Relaxed structures: R3m InSe(0001) on P63mc InN(0001)A

3 cells of InSe(0001) on 4 of InN(0001)A, with [1-100] along [11-20]; the film is strained by +1.6% and +1.6% in the plane and −1.1% along its normal. The learned potential PET-MAD placed the film on the substrate, for up to three pairs of terminations. DFT then relaxed up to 6 Å on each side of the interface, with the rest of the substrate held and the rest of the film rigid, and the same atoms of each slab alone.

The strained slab of R3m InSe(0001) alone (18 In and 18 Se atoms), relaxed in r2SCAN+rVV10:
36
Lattice="7.0808 0 0 -3.5404 6.1322 0 0 0 35.84" pbc="T T F"
Se 6.264 0.617 6.946
Se 2.724 2.662 6.946
Se -0.815 4.707 6.946
In 1.544 0.617 8.182
In 5.084 2.662 8.181
In 1.544 4.705 8.182
In 1.537 0.622 10.977
In 5.078 2.667 10.977
In 1.537 4.711 10.978
Se 6.257 0.623 12.207
Se 2.717 2.667 12.207
Se -0.824 4.711 12.207
Se 3.899 0.627 15.29
Se 0.358 2.671 15.29
Se 3.899 4.715 15.29
In 6.259 0.627 16.522
In 2.718 2.671 16.522
In -0.822 4.715 16.522
In 6.257 0.623 19.314
In 2.717 2.667 19.314
In -0.824 4.711 19.314
Se 3.897 0.623 20.548
Se 0.357 2.667 20.548
Se 3.897 4.711 20.548
Se 1.538 0.627 23.631
Se 5.079 2.671 23.631
Se 1.538 4.715 23.631
In 3.899 0.627 24.863
In 0.358 2.671 24.863
In 3.899 4.715 24.863
In 3.903 0.622 27.657
In 0.363 2.666 27.657
In 3.903 4.71 27.657
Se 1.543 0.624 28.894
Se 5.083 2.668 28.894
Se 1.543 4.712 28.894

The interface (50 In, 32 N and 18 Se atoms), relaxed in r2SCAN+rVV10:
100
Lattice="7.0808 0 0 -3.5404 6.1322 0 0 0 60.48" pbc="T T F"
In 5.3 1.017 6.527
N 5.31 1.019 8.718
N 1.77 1.018 8.932
N -0.001 4.084 8.927
N 3.542 4.084 8.932
In -1.77 5.106 9.34
In 0.01 2.048 9.395
In 3.529 2.047 9.398
In 1.77 5.094 9.397
N -0.009 2.038 11.596
N 3.55 2.038 11.598
N -1.771 5.11 11.582
N 1.77 5.12 11.597
In 1.77 1.017 12.215
In 5.311 1.021 12.247
In -0.004 4.089 12.215
In 3.544 4.089 12.215
N 1.77 1.022 14.404
N 5.311 1.022 14.404
N 0 4.088 14.404
N 3.54 4.088 14.404
In 0 2.044 15.098
In 3.54 2.044 15.098
In -1.77 5.11 15.098
In 1.77 5.11 15.098
N 0 2.044 17.265
N 3.54 2.044 17.265
N -1.77 5.11 17.265
N 1.77 5.11 17.265
In 1.77 1.022 17.96
In 5.311 1.022 17.96
In 0 4.088 17.96
In 3.54 4.088 17.96
N 1.77 1.022 20.127
N 5.311 1.022 20.127
N 0 4.088 20.127
N 3.54 4.088 20.127
In 0 2.044 20.821
In 3.54 2.044 20.821
In -1.77 5.11 20.821
In 1.77 5.11 20.821
N 0 2.044 22.988
N 3.54 2.044 22.988
N -1.77 5.11 22.988
N 1.77 5.11 22.988
In 1.77 1.022 23.683
In 5.311 1.022 23.683
In 0 4.088 23.683
In 3.54 4.088 23.683
N 5.311 1.023 25.821
N 1.808 1.032 25.862
N -0.012 4.052 25.862
N 3.514 4.117 25.862
In -1.771 5.112 26.461
In -0.01 1.987 26.567
In 3.596 2.065 26.567
In 1.724 5.149 26.566
N 0.047 1.927 28.724
N 3.623 2.145 28.724
N -1.773 5.113 28.724
N 1.641 5.131 28.723
In 1.902 1.063 29.11
In -0.036 3.958 29.11
In 3.439 4.182 29.106
Se 2.877 1.028 32.025
Se -0.606 3.135 32.022
Se 2.96 5.099 32.018
In 5.286 1.042 33.191
In 1.744 3.09 33.285
In -1.799 5.131 33.315
In 5.284 1.044 36.03
In 1.743 3.088 36.072
In -1.797 5.131 36.085
Se 2.923 1.044 37.275
Se -0.617 3.088 37.275
Se 2.923 5.132 37.275
Se 0.565 1.047 40.358
Se 4.105 3.091 40.358
Se 0.565 5.135 40.358
In 2.925 1.047 41.59
In -0.616 3.091 41.59
In 2.925 5.135 41.59
In 2.923 1.043 44.382
In -0.617 3.087 44.382
In 2.923 5.131 44.382
Se 0.563 1.044 45.616
Se 4.103 3.088 45.616
Se 0.563 5.132 45.616
Se 5.285 1.047 48.699
Se 1.745 3.091 48.699
Se -1.796 5.135 48.699
In 0.565 1.047 49.931
In 4.105 3.091 49.931
In 0.565 5.135 49.931
In 0.569 1.043 52.725
In 4.109 3.087 52.725
In 0.569 5.131 52.725
Se 5.29 1.044 53.962
Se 1.749 3.088 53.962
Se -1.791 5.132 53.962
